Relaxed crystal structures

Cd2Al6Te11 (C2), relaxed in r2SCAN+rVV10:
{"group": "C2", "cell": {"a": 13.733, "b": 6.027, "c": 15.11, "beta": 103.88}, "sites": [["Cd", "4c", 0.4556, 0, 0.1869], ["Al", "4c", 0.2283, 0.4992, 0.0907], ["Al", "4c", 0.684, 0.4938, 0.2726], ["Al", "4c", 0.1331, 0.5001, 0.4555], ["Te", "4c", 0.8685, 0.7723, 0.037], ["Te", "4c", 0.0936, 0.2247, 0.1279], ["Te", "4c", 0.3186, 0.7138, 0.2405], ["Te", "4c", 0.5433, 0.2869, 0.3307], ["Te", "4c", 0.7768, 0.7616, 0.4067], ["Te", "2b", 0, 0.2522, 0.5]]}

Cd2Al6Te11 (P1), relaxed in r2SCAN+rVV10:
{"group": "P1", "cell": {"a": 7.333, "b": 6.148, "c": 15.549, "alpha": 90.06, "beta": 104.93, "gamma": 114.75}, "sites": [["Cd", "1a", 0.4545, 0.7273, 0.0909], ["Cd", "1a", 0.263, 0.6359, 0.4585], ["Al", "1a", 0.9062, 0.4535, 0.1817], ["Al", "1a", 0.3608, 0.1829, 0.2748], ["Al", "1a", 0.7204, 0.3559, 0.55], ["Al", "1a", 0.1796, 0.0978, 0.6436], ["Al", "1a", 0.086, 0.5406, 0.8225], ["Al", "1a", 0.5605, 0.2682, 0.9078], ["Te", "1a", 0.1566, 0.3034, 0.1332], ["Te", "1a", 0.6532, 0.0817, 0.2432], ["Te", "1a", 0.0638, 0.8076, 0.3138], ["Te", "1a", 0.5679, 0.5318, 0.4104], ["Te", "1a", 0.9687, 0.2044, 0.5005], ["Te", "1a", 0.467, 0.9872, 0.6114], ["Te", "1a", 0.894, 0.7081, 0.686], ["Te", "1a", 0.3799, 0.4593, 0.7752], ["Te", "1a", 0.8288, 0.1546, 0.8661], ["Te", "1a", 0.2556, 0.908, 0.9486], ["Te", "1a", 0.7556, 0.6251, 0.0403]]}

Cd2Al6Te11 (C2), relaxed in r2SCAN+rVV10:
{"group": "C2", "cell": {"a": 13.391, "b": 6.149, "c": 15.506, "beta": 105.86}, "sites": [["Cd", "4c", 0.2242, 0.5, 0.0909], ["Al", "4c", 0.4495, 0.0047, 0.1878], ["Al", "4c", 0.6774, 0.5084, 0.2765], ["Al", "4c", 0.1315, 0.4993, 0.4577], ["Te", "4c", 0.8837, 0.7605, 0.0523], ["Te", "4c", 0.0744, 0.231, 0.1378], ["Te", "4c", 0.3205, 0.7576, 0.2449], ["Te", "4c", 0.5377, 0.2675, 0.3263], ["Te", "4c", 0.7762, 0.7698, 0.4097], ["Te", "2b", 0, 0.2479, 0.5]]}

CdTeI6 (R3), relaxed in r2SCAN+rVV10:
{"group": "R3", "cell": {"a": 7.312, "c": 20.469}, "sites": [["Cd", "3a", 0, 0, 0.1667], ["Te", "3a", 0, 0, 0.8351], ["I", "9b", 0.3385, 0.3328, 0.0835], ["I", "9b", 0.6668, 0.6749, 0.9195]]}

CdTeI6 (R-3), relaxed in r2SCAN+rVV10:
{"group": "R-3", "cell": {"a": 7.285, "c": 20.05}, "sites": [["Te", "3a", 0, 0, 0], ["Cd", "3b", 0, 0, 0.5], ["I", "18f", 0.6692, 0.6581, 0.0837]]}

Cd2Al6Te11 (P21), relaxed in r2SCAN+rVV10:
{"group": "P2_1", "cell": {"a": 11.319, "b": 7.029, "c": 15.423, "beta": 93.34}, "sites": [["Cd", "2a", 0.656, 0, 0.1183], ["Cd", "2a", 0.9198, -0.0056, 0.9387], ["Al", "2a", 0.0116, 0.0012, 0.2126], ["Al", "2a", 0.3743, 0.0073, 0.3073], ["Al", "2a", 0.0928, -0.0115, 0.4855], ["Al", "2a", 0.4628, 0.0067, 0.5757], ["Al", "2a", 0.1938, -0.0034, 0.7538], ["Al", "2a", 0.5527, -0.0015, 0.8414], ["Te", "2a", 0.4239, 0.1266, 0.1547], ["Te", "2a", 0.8062, 0.1237, 0.2599], ["Te", "2a", 0.1648, 0.1444, 0.3381], ["Te", "2a", 0.5407, 0.1233, 0.4253], ["Te", "2a", 0.8894, 0.1246, 0.5158], ["Te", "2a", 0.2542, 0.1458, 0.6024], ["Te", "2a", 0.6294, 0.1246, 0.6898], ["Te", "2a", 0.9818, 0.1278, 0.7722], ["Te", "2a", 0.34, 0.0964, 0.8828], ["Te", "2a", 0.6944, 0.1592, 0.9563], ["Te", "2a", 0.0935, 0.0963, 0.0671]]}
